Relaxed structures from a DFT study of the etch step (*Ge)2(*SiH)SiF + HF(g) → (*Ge)2SiF2 + *SiH2 (HF breaking the Si-Si dimer bond; Ge in place of two of the site's Si neighbours) on Si(100)-(2×1), with one H on each dimer atom

They can include metastable forms and reference structures, such as a clean host or a free molecule. Learned potentials proposed many of the starting structures, and made any amorphous part.

A slab (F2Ge2H24Si54), relaxed in r2SCAN+rVV10 with the first 32 atoms held:
82
Lattice="10.8715 0 0 0 10.8715 0 0 0 25" pbc="T T F"
H 0.806 0.806 6.005
H 6.239 0.804 6
H 1.912 1.912 6.005
H 7.35 1.914 6
H 3.524 3.524 6.005
H 8.957 3.522 6
H 4.63 4.63 6.005
H 10.068 4.632 6
H 0.804 6.239 6
H 6.242 6.242 6.005
H 7.348 7.348 6.005
H 1.914 7.35 6
H 3.522 8.957 6
H 8.959 8.959 6.005
H 4.632 10.068 6
H 10.066 10.066 6.005
Si 0 0 6.928
Si 5.436 0 6.928
Si 2.718 2.718 6.928
Si 8.154 2.718 6.928
Si 0 5.436 6.928
Si 5.436 5.436 6.928
Si 2.718 8.154 6.928
Si 8.154 8.154 6.928
Si 4.077 1.359 8.287
Si 9.513 1.359 8.287
Si 1.359 4.077 8.287
Si 6.795 4.077 8.287
Si 4.077 6.795 8.287
Si 9.513 6.795 8.287
Si 1.359 9.513 8.287
Si 6.795 9.513 8.287
Si 8.13 0.024 9.644
Si 5.461 2.694 9.646
Si 10.849 2.742 9.643
Si 8.173 5.413 9.642
Si 2.697 5.457 9.646
Si 0.022 8.133 9.64
Si 5.412 8.174 9.644
Si 2.74 10.851 9.642
Si 1.36 1.362 10.919
Si 4.082 4.076 10.924
Si 6.792 6.792 10.922
Si 9.512 9.513 10.916
Si 6.797 1.359 11.09
Si 9.508 4.077 11.08
Si 1.357 6.796 11.077
Si 4.076 9.514 11.078
Si 10.87 0.002 12.231
Si 2.734 2.706 12.235
Si 5.451 5.419 12.244
Si 8.152 8.155 12.23
Si 8.161 2.719 12.493
Si 10.847 5.458 12.468
Si 2.699 8.171 12.47
Si 5.439 10.86 12.483
Si 9.587 1.272 13.729
Si 4.007 1.417 13.724
Si 6.737 4.151 13.745
Si 9.426 6.875 13.726
Si 6.877 9.433 13.724
Si 1.275 9.59 13.722
Ge 1.399 4.001 13.754
Ge 4.155 6.749 13.763
Si 3.264 4.879 14.939
Si 10.362 8.659 14.944
Si 8.659 10.36 14.944
Si 2.22 0.488 14.95
Si 0.494 2.16 14.979
Si 4.965 3.18 14.951
Si 7.662 5.941 14.976
Si 5.99 7.668 14.993
H 2.608 0.096 16.337
H 5.311 2.8 16.35
H 10.746 8.279 16.335
H 8.278 10.741 16.335
H 0.117 2.536 16.372
H 8.077 5.558 16.354
H 5.612 8.088 16.369
F 2.893 5.266 16.492
H 4.388 5.473 17.393
F 5.314 5.514 17.501

A slab (F2Ge2H24Si54), relaxed in r2SCAN+rVV10 with the first 32 atoms held:
82
Lattice="10.8715 0 0 0 10.8715 0 0 0 25" pbc="T T F"
H 0.806 0.806 6.005
H 6.239 0.804 6
H 1.912 1.912 6.005
H 7.35 1.914 6
H 3.524 3.524 6.005
H 8.957 3.522 6
H 4.63 4.63 6.005
H 10.068 4.632 6
H 0.804 6.239 6
H 6.242 6.242 6.005
H 7.348 7.348 6.005
H 1.914 7.35 6
H 3.522 8.957 6
H 8.959 8.959 6.005
H 4.632 10.068 6
H 10.066 10.066 6.005
Si 0 0 6.928
Si 5.436 0 6.928
Si 2.718 2.718 6.928
Si 8.154 2.718 6.928
Si 0 5.436 6.928
Si 5.436 5.436 6.928
Si 2.718 8.154 6.928
Si 8.154 8.154 6.928
Si 4.077 1.359 8.287
Si 9.513 1.359 8.287
Si 1.359 4.077 8.287
Si 6.795 4.077 8.287
Si 4.077 6.795 8.287
Si 9.513 6.795 8.287
Si 1.359 9.513 8.287
Si 6.795 9.513 8.287
Si 8.131 0.023 9.645
Si 5.462 2.691 9.644
Si 10.851 2.741 9.646
Si 8.175 5.413 9.64
Si 2.696 5.458 9.645
Si 0.02 8.133 9.64
Si 5.41 8.176 9.645
Si 2.739 10.853 9.642
Si 1.36 1.359 10.925
Si 4.08 4.072 10.918
Si 6.795 6.794 10.916
Si 9.514 9.515 10.92
Si 6.796 1.356 11.09
Si 9.509 4.078 11.079
Si 1.358 6.8 11.077
Si 4.072 9.517 11.08
Si 2.736 2.707 12.238
Si 5.453 5.416 12.228
Si 8.15 8.157 12.231
Si 0.005 10.867 12.242
Si 8.163 2.713 12.488
Si 10.85 5.46 12.467
Si 2.694 8.177 12.474
Si 5.434 10.863 12.489
Si 9.588 1.273 13.729
Si 4.001 1.418 13.736
Si 6.734 4.147 13.728
Ge 4.158 6.749 13.738
Si 9.433 6.882 13.724
Si 6.875 9.436 13.728
Si 1.276 9.586 13.747
Ge 1.401 4.003 13.754
Si 3.267 4.895 14.929
Si 7.664 5.936 14.95
Si 8.655 10.364 14.945
Si 2.218 0.488 14.969
Si 0.494 2.164 14.981
Si 4.963 3.191 14.952
Si 5.986 7.657 14.978
Si 10.355 8.662 14.96
H 8.056 5.548 16.336
H 8.27 10.748 16.335
H 2.607 0.113 16.358
H 0.111 2.548 16.37
H 5.324 2.837 16.356
F 2.611 7.985 16.428
H 5.612 8.029 16.371
H 10.701 8.279 16.356
F 2.875 5.356 16.459
H 2.668 7.071 16.613
